Relaxed structures: Pnma ZrPtGe(100) on Fm-3m CaO(100)

2 cells of ZrPtGe(100) on 5 of CaO(100), with [010] along [01-3]; the film is strained by −1.4% and −4.7% in the plane and +3.5% along its normal. The learned potential PET-MAD placed the film on the substrate, for up to three pairs of terminations. DFT then relaxed up to 6 Å on each side of the interface, with the rest of the substrate held and the rest of the film rigid, and the same atoms of each slab alone.

The interface (40 Ca, 16 Ge, 40 O, 16 Pt and 16 Zr atoms), relaxed in r2SCAN+rVV10:
128
Lattice="3.3892 6.7783 0 -6.7783 3.3892 0 0 0 44.8" pbc="T T F"
Ca -1.694 1.692 6.683
O -3.39 3.386 6.714
O -0.001 3.386 6.714
Ca -5.083 5.081 6.683
Ca -1.694 5.081 6.683
Ca 1.696 5.081 6.683
O -3.39 6.775 6.714
O -0.001 6.775 6.714
O 3.389 6.775 6.714
Ca -1.694 8.47 6.683
Ca -6.778 3.388 9.049
Ca -3.389 3.388 9.049
Ca 0.001 3.388 9.049
Ca -3.389 6.777 9.049
Ca 0.001 6.777 9.049
O -1.695 1.694 9.059
O -5.085 5.084 9.059
O -1.695 5.084 9.059
O 1.694 5.084 9.059
O -1.695 8.473 9.059
O 0 0 11.441
Ca -1.695 1.695 11.441
O -3.389 3.389 11.441
O 0 3.389 11.441
Ca -5.084 5.084 11.441
Ca -1.695 5.084 11.441
Ca 1.695 5.084 11.441
O -3.389 6.778 11.441
O 0 6.778 11.441
Ca -1.695 8.473 11.441
Ca 0 0 13.837
O -1.695 1.695 13.837
Ca -3.389 3.389 13.837
Ca 0 3.389 13.837
O -5.084 5.084 13.837
O -1.695 5.084 13.837
O 1.695 5.084 13.837
Ca -3.389 6.778 13.837
Ca 0 6.778 13.837
O -1.695 8.473 13.837
O 0 0 16.234
Ca -1.695 1.695 16.234
O -3.389 3.389 16.234
O 0 3.389 16.234
Ca -5.084 5.084 16.234
Ca -1.695 5.084 16.234
Ca 1.695 5.084 16.234
O -3.389 6.778 16.234
O 0 6.778 16.234
Ca -1.695 8.473 16.234
Ca 0 0 18.63
O -1.695 1.695 18.63
Ca -3.389 3.389 18.63
Ca 0 3.389 18.63
O -5.084 5.084 18.63
O -1.695 5.084 18.63
O 1.695 5.084 18.63
Ca -3.389 6.778 18.63
Ca 0 6.778 18.63
O -1.695 8.473 18.63
Ca -5.074 5.088 20.947
Ca -1.661 1.681 21.034
O -3.355 3.342 20.998
O -0.018 3.43 21.012
Ca -1.736 5.094 21.043
Ca 1.712 5.097 21.021
O -3.38 6.824 21.038
O -0.01 6.779 21.036
Ca -1.714 8.474 21.014
O -3.402 10.129 21.028
O -5.08 5.05 23.09
Ca 0.117 3.349 23.334
Ca -3.447 3.447 23.348
Ca -0.095 6.785 23.349
O -1.531 1.708 23.519
O -1.866 5.09 23.539
Ca -6.607 3.376 23.552
O 1.595 5.155 23.55
Ca -3.517 6.771 23.619
O -1.598 8.467 23.605
Zr -1.253 1.948 25.622
Zr 1.184 5.249 25.708
Zr -2.228 4.961 25.89
Zr -1.028 8.315 25.969
Pt -5.13 6.103 26.397
Pt -3.416 9.695 26.754
Ge -3.102 7.234 27.303
Ge -4.607 3.907 27.376
Ge -0.392 3.785 27.493
Ge 1.117 7.276 27.598
Pt -0.933 6.144 28.239
Pt -2.583 2.833 28.263
Zr 0.03 1.496 29.009
Zr 1.687 4.884 29.048
Zr -3.482 5.389 29.396
Zr -1.781 8.725 29.373
Pt -0.886 4.068 30.206
Pt 0.812 7.446 30.207
Ge -3.006 3.007 30.905
Ge -1.304 6.39 30.924
Ge 1.24 2.994 30.961
Ge 2.952 6.383 30.951
Pt -5.118 4.058 31.68
Pt -3.423 7.447 31.68
Zr -0.929 1.965 32.447
Zr 0.766 5.354 32.447
Zr -2.531 4.887 32.864
Zr -0.836 8.276 32.864
Pt -5.13 6.186 33.617
Pt -3.435 9.576 33.617
Ge -0.457 3.846 34.381
Ge -4.727 3.865 34.353
Ge 1.238 7.235 34.381
Ge -3.032 7.255 34.353
Pt -2.603 2.805 35.086
Pt -0.908 6.194 35.086
Zr -0.014 1.507 35.973
Zr 1.68 4.896 35.973
Zr -3.422 5.331 36.346
Zr -1.727 8.72 36.346
Pt -0.885 4.06 36.917
Pt 0.81 7.449 36.917
Ge -2.857 2.929 37.932
Ge -1.162 6.318 37.932
Pt -5.123 4.061 38.123
Pt -3.428 7.45 38.123
Ge 1.066 3.089 38.187
Ge 2.76 6.478 38.187

The strained slab of Pnma ZrPtGe(100) alone (16 Ge, 16 Pt and 16 Zr atoms), relaxed in r2SCAN+rVV10:
48
Lattice="3.3892 6.7783 0 -6.7783 3.3892 0 0 0 25.6" pbc="T T F"
Zr -0.748 1.891 6.548
Zr 0.946 5.281 6.548
Zr -2.555 4.913 6.84
Zr -0.86 8.302 6.84
Pt -5.155 6.213 7.527
Pt -3.461 9.602 7.527
Ge -4.709 3.872 8.162
Ge -3.015 7.261 8.163
Ge -0.513 3.892 8.352
Ge 1.182 7.281 8.352
Pt -2.611 2.823 9.079
Pt -0.917 6.212 9.08
Zr 0.012 1.511 9.842
Zr 1.706 4.9 9.842
Zr -3.494 5.382 10.219
Zr -1.799 8.772 10.219
Pt -0.886 4.079 11.002
Pt 0.809 7.468 11.002
Ge -2.998 3.017 11.736
Ge -1.303 6.406 11.736
Ge 1.239 3.015 11.784
Ge 2.933 6.404 11.784
Pt -5.117 4.074 12.497
Pt -3.423 7.463 12.497
Zr -0.928 1.981 13.264
Zr 0.767 5.37 13.264
Zr -2.53 4.903 13.681
Zr -0.835 8.292 13.681
Pt -5.129 6.202 14.434
Pt -3.434 9.591 14.434
Ge -4.726 3.881 15.171
Ge -0.456 3.862 15.198
Ge -3.031 7.271 15.171
Ge 1.239 7.251 15.198
Pt -2.602 2.82 15.903
Pt -0.907 6.21 15.903
Zr -0.013 1.523 16.79
Zr 1.681 4.912 16.79
Zr -3.421 5.347 17.163
Zr -1.726 8.736 17.163
Pt -0.884 4.076 17.735
Pt 0.811 7.465 17.735
Ge -2.856 2.944 18.749
Ge -1.162 6.333 18.749
Pt -5.122 4.077 18.94
Pt -3.427 7.466 18.94
Ge 1.067 3.104 19.004
Ge 2.761 6.494 19.004

The interface (40 Ca, 16 Ge, 40 O, 16 Pt and 16 Zr atoms), relaxed in r2SCAN+rVV10:
128
Lattice="3.3892 6.7783 0 -6.7783 3.3892 0 0 0 46.08" pbc="T T F"
Ca -1.694 1.692 6.954
O -3.39 3.386 6.985
O -0.001 3.386 6.985
Ca -5.083 5.081 6.954
Ca -1.694 5.081 6.954
Ca 1.696 5.081 6.954
O -3.39 6.775 6.985
O -0.001 6.775 6.985
O 3.389 6.775 6.985
Ca -1.694 8.47 6.954
O -1.695 1.694 9.33
Ca -6.778 3.388 9.32
Ca -3.389 3.388 9.32
Ca 0.001 3.388 9.32
O -5.085 5.084 9.33
O -1.695 5.084 9.33
O 1.694 5.084 9.33
Ca -3.389 6.777 9.32
Ca 0.001 6.777 9.32
O -1.695 8.473 9.33
O 0 0 11.711
Ca -1.695 1.695 11.711
O -3.389 3.389 11.711
O 0 3.389 11.711
Ca -5.084 5.084 11.711
Ca -1.695 5.084 11.711
Ca 1.695 5.084 11.711
O -3.389 6.778 11.711
O 0 6.778 11.711
Ca -1.695 8.473 11.711
Ca 0 0 14.108
O -1.695 1.695 14.108
Ca -3.389 3.389 14.108
Ca 0 3.389 14.108
O -5.084 5.084 14.108
O -1.695 5.084 14.108
O 1.695 5.084 14.108
Ca -3.389 6.778 14.108
Ca 0 6.778 14.108
O -1.695 8.473 14.108
O 0 0 16.505
Ca -1.695 1.695 16.505
O -3.389 3.389 16.505
O 0 3.389 16.505
Ca -5.084 5.084 16.505
Ca -1.695 5.084 16.505
Ca 1.695 5.084 16.505
O -3.389 6.778 16.505
O 0 6.778 16.505
Ca -1.695 8.473 16.505
Ca 0 0 18.901
O -1.695 1.695 18.901
Ca -3.389 3.389 18.901
Ca 0 3.389 18.901
O -5.084 5.084 18.901
O -1.695 5.084 18.901
O 1.695 5.084 18.901
Ca -3.389 6.778 18.901
Ca 0 6.778 18.901
O -1.695 8.473 18.901
Ca -1.653 1.687 21.287
O -3.392 3.393 21.274
O -0.034 3.424 21.28
Ca -5.131 5.1 21.278
Ca -1.687 5.084 21.279
Ca 1.697 5.08 21.277
O -3.351 6.781 21.329
O -0.039 6.771 21.32
Ca -1.715 8.471 21.292
O -3.369 10.141 21.281
O -1.696 1.727 23.54
Ca -3.419 3.395 23.535
O -5.101 5.085 23.51
O 1.683 5.081 23.529
Ca 0.181 6.701 23.677
Ca -3.577 6.858 23.728
Ca -0.036 0.099 23.925
Ca 0.037 3.303 23.914
O -1.598 8.455 23.888
O -1.815 5.065 23.986
Zr -1.155 8.311 25.929
Zr -2.268 5.121 26.011
Ge 1.127 7.302 26.935
Pt -5.079 6.168 26.955
Pt -3.448 9.698 27.024
Ge -4.485 3.844 27.075
Ge -0.403 3.865 27.229
Ge -3.015 7.296 27.421
Pt -2.49 2.766 28.185
Pt -0.791 6.22 28.249
Zr -0.037 1.532 28.862
Zr 1.657 4.997 28.934
Zr -1.697 8.788 29.346
Zr -3.42 5.374 29.351
Pt -0.865 4.096 30.144
Pt 0.843 7.511 30.172
Ge 1.27 3.029 30.844
Ge -2.981 3.056 30.867
Ge -1.292 6.441 30.857
Ge 2.975 6.426 30.872
Pt -5.109 4.107 31.617
Pt -3.414 7.496 31.617
Zr -0.919 2.015 32.383
Zr 0.775 5.404 32.383
Zr -2.521 4.936 32.801
Zr -0.827 8.326 32.801
Pt -5.115 6.237 33.566
Pt -3.42 9.626 33.566
Ge -4.706 3.911 34.304
Ge -0.462 3.905 34.326
Ge -3.011 7.301 34.304
Ge 1.232 7.294 34.326
Pt -2.577 2.848 35.015
Pt -0.883 6.237 35.015
Zr -0.018 1.566 35.831
Zr 1.677 4.955 35.831
Zr -3.409 5.378 36.299
Zr -1.714 8.768 36.299
Pt -0.976 4.163 36.947
Pt 0.718 7.552 36.947
Ge 1.144 3.1 37.911
Ge 2.838 6.489 37.911
Ge -2.975 3.042 38.124
Pt -5.104 4.104 38.123
Ge -1.281 6.432 38.124
Pt -3.409 7.493 38.123
Zr -0.871 1.99 39.152
Zr 0.824 5.379 39.152

The strained slab of Pnma ZrPtGe(100) alone (16 Ge, 16 Pt and 16 Zr atoms), relaxed in r2SCAN+rVV10:
48
Lattice="3.3892 6.7783 0 -6.7783 3.3892 0 0 0 26.88" pbc="T T F"
Zr -2.714 4.821 6.847
Zr -0.851 8.541 6.85
Ge -0.512 3.922 7.901
Pt -5.126 6.28 7.886
Ge 1.19 7.318 7.9
Pt -3.466 9.595 7.886
Ge -2.844 7.211 7.978
Ge -4.709 3.908 8.268
Pt -2.514 2.809 9.073
Pt -0.792 6.187 9.054
Zr 1.65 4.964 9.721
Zr -0.071 1.589 9.774
Zr -3.436 5.407 10.198
Zr -1.755 8.769 10.198
Pt -0.889 4.124 11.014
Pt 0.8 7.503 11.015
Ge -3.018 3.064 11.709
Ge 1.248 3.05 11.711
Ge 2.939 6.433 11.711
Ge -1.319 6.45 11.718
Pt -5.139 4.12 12.473
Pt -3.444 7.509 12.473
Zr -0.949 2.027 13.24
Zr 0.745 5.417 13.24
Zr -2.551 4.949 13.658
Zr -0.857 8.338 13.658
Pt -5.145 6.25 14.422
Pt -3.45 9.639 14.422
Ge -4.736 3.924 15.161
Ge -0.493 3.918 15.182
Ge -3.042 7.313 15.161
Ge 1.202 7.307 15.182
Pt -2.607 2.86 15.872
Pt -0.913 6.25 15.872
Zr -0.048 1.579 16.688
Zr 1.647 4.968 16.688
Zr -3.439 5.391 17.155
Zr -1.744 8.78 17.155
Pt -1.006 4.176 17.803
Pt 0.688 7.565 17.803
Ge 1.114 3.112 18.768
Ge 2.808 6.502 18.768
Ge -3.006 3.055 18.981
Pt -5.134 4.116 18.98
Ge -1.311 6.444 18.981
Pt -3.439 7.506 18.98
Zr -0.901 2.003 20.009
Zr 0.794 5.392 20.009

The interface (40 Ca, 16 Ge, 40 O, 16 Pt and 16 Zr atoms), relaxed in r2SCAN+rVV10:
128
Lattice="3.3892 6.7783 0 -6.7783 3.3892 0 0 0 44.8" pbc="T T F"
Ca -1.694 1.692 6.612
O -3.39 3.386 6.642
O -0.001 3.386 6.642
Ca -5.083 5.081 6.612
Ca -1.694 5.081 6.612
Ca 1.696 5.081 6.612
O -3.39 6.775 6.642
O -0.001 6.775 6.642
O 3.389 6.775 6.642
Ca -1.694 8.47 6.612
O -1.695 1.694 8.987
Ca -6.778 3.388 8.977
Ca -3.389 3.388 8.977
Ca 0.001 3.388 8.977
O -5.085 5.084 8.987
O -1.695 5.084 8.987
O 1.694 5.084 8.987
Ca -3.389 6.777 8.977
Ca 0.001 6.777 8.977
O -1.695 8.473 8.987
O 0 0 11.369
Ca -1.695 1.695 11.369
O -3.389 3.389 11.369
O 0 3.389 11.369
Ca -5.084 5.084 11.369
Ca -1.695 5.084 11.369
Ca 1.695 5.084 11.369
O -3.389 6.778 11.369
O 0 6.778 11.369
Ca -1.695 8.473 11.369
Ca 0 0 13.766
O -1.695 1.695 13.766
Ca -3.389 3.389 13.766
Ca 0 3.389 13.766
O -5.084 5.084 13.766
O -1.695 5.084 13.766
O 1.695 5.084 13.766
Ca -3.389 6.778 13.766
Ca 0 6.778 13.766
O -1.695 8.473 13.766
O 0 0 16.162
Ca -1.695 1.695 16.162
O -3.389 3.389 16.162
O 0 3.389 16.162
Ca -5.084 5.084 16.162
Ca -1.695 5.084 16.162
Ca 1.695 5.084 16.162
O -3.389 6.778 16.162
O 0 6.778 16.162
Ca -1.695 8.473 16.162
Ca 0 0 18.559
O -1.695 1.695 18.559
Ca -3.389 3.389 18.559
Ca 0 3.389 18.559
O -5.084 5.084 18.559
O -1.695 5.084 18.559
O 1.695 5.084 18.559
Ca -3.389 6.778 18.559
Ca 0 6.778 18.559
O -1.695 8.473 18.559
O -3.397 3.382 20.948
Ca -1.691 5.076 20.914
Ca 1.719 5.065 20.943
O -3.401 6.753 20.948
O 0.033 6.8 20.924
Ca -1.709 8.459 20.924
Ca -1.66 1.691 20.955
O -6.752 3.436 20.997
O 0.012 3.352 20.982
Ca -5.089 5.113 20.953
O -1.721 5.069 23.134
O 1.735 5.101 23.175
O -1.659 8.461 23.189
Ca -3.419 3.376 23.263
Ca -0.014 6.687 23.256
O -1.624 1.665 23.516
Ca 0.042 3.541 23.535
Ca -3.297 6.81 23.479
Ca -3.378 10.069 23.461
O -5.109 5.138 23.683
Ge -1.892 1.689 25.452
Ge -4.975 5.22 25.72
Pt -0.826 7.904 25.82
Pt -2.805 3.91 25.923
Ge -0.667 5.301 26.059
Ge -3.276 8.654 26.293
Pt 1.458 4.043 26.825
Pt -0.167 0.857 26.883
Zr -2.772 6.29 27.597
Zr -4.522 3.022 27.752
Zr 0.587 6.756 27.991
Zr -1.047 3.394 28.052
Pt -3.645 8.877 28.842
Pt -5.302 5.481 28.883
Ge -0.62 1.026 29.582
Ge -3.132 4.444 29.614
Ge 1.066 4.413 29.595
Ge -1.489 7.777 29.573
Pt -2.746 2.081 30.23
Pt -1.026 5.484 30.341
Zr -5.335 3.378 31.107
Zr -3.64 6.768 31.107
Zr -0.158 2.911 31.525
Zr 1.536 6.3 31.525
Pt -2.752 4.212 32.289
Pt -1.057 7.601 32.289
Ge -2.334 1.885 33.034
Ge -0.639 5.274 33.034
Ge -4.877 5.272 33.054
Ge -3.182 8.662 33.054
Pt -0.218 0.828 33.737
Pt 1.477 4.217 33.737
Zr -4.372 2.902 34.616
Zr -2.677 6.291 34.616
Zr -1.124 3.397 34.974
Zr 0.571 6.786 34.974
Pt -5.232 5.449 35.679
Pt -3.538 8.838 35.679
Ge -0.58 1.004 36.345
Ge 1.115 4.393 36.345
Ge -3.149 4.408 36.73
Ge -1.454 7.798 36.73
Pt -2.661 2.047 37.235
Pt -0.967 5.436 37.235
Zr -5.381 3.407 37.924
Zr -3.686 6.796 37.924
Zr -0.203 2.935 38.21
Zr 1.491 6.324 38.21

The strained slab of Pnma ZrPtGe(100) alone (16 Ge, 16 Pt and 16 Zr atoms), relaxed in r2SCAN+rVV10:
48
Lattice="3.3892 6.7783 0 -6.7783 3.3892 0 0 0 25.6" pbc="T T F"
Pt -2.781 4.239 6.557
Pt -1.086 7.628 6.557
Ge -2.203 1.832 6.682
Ge -0.509 5.222 6.682
Ge -5.008 5.354 6.938
Ge -3.313 8.743 6.938
Pt -0.207 0.835 7.8
Pt 1.488 4.224 7.8
Zr -4.378 2.92 8.434
Zr -2.683 6.309 8.434
Zr -1.099 3.399 8.837
Zr 0.596 6.788 8.837
Pt -5.253 5.476 9.678
Pt -3.559 8.865 9.678
Ge -0.602 1.032 10.393
Ge -3.135 4.417 10.4
Ge 1.093 4.421 10.393
Ge -1.44 7.806 10.4
Pt -2.718 2.091 11.147
Pt -1.023 5.48 11.147
Zr -5.314 3.386 11.915
Zr -3.619 6.775 11.915
Zr -0.138 2.918 12.332
Zr 1.557 6.307 12.332
Pt -2.731 4.219 13.097
Pt -1.037 7.608 13.097
Ge -2.313 1.893 13.841
Ge -0.619 5.282 13.841
Ge -4.856 5.28 13.861
Ge -3.162 8.669 13.861
Pt -0.197 0.836 14.544
Pt 1.498 4.225 14.544
Zr -4.351 2.909 15.423
Zr -2.657 6.299 15.423
Zr -1.103 3.404 15.781
Zr 0.592 6.793 15.781
Pt -5.212 5.456 16.486
Pt -3.517 8.845 16.486
Ge -0.559 1.012 17.152
Ge 1.136 4.401 17.152
Ge -3.128 4.416 17.537
Ge -1.433 7.805 17.537
Pt -2.641 2.054 18.043
Pt -0.946 5.443 18.043
Zr -5.36 3.414 18.731
Zr -3.666 6.803 18.731
Zr -0.183 2.943 19.017
Zr 1.512 6.332 19.017
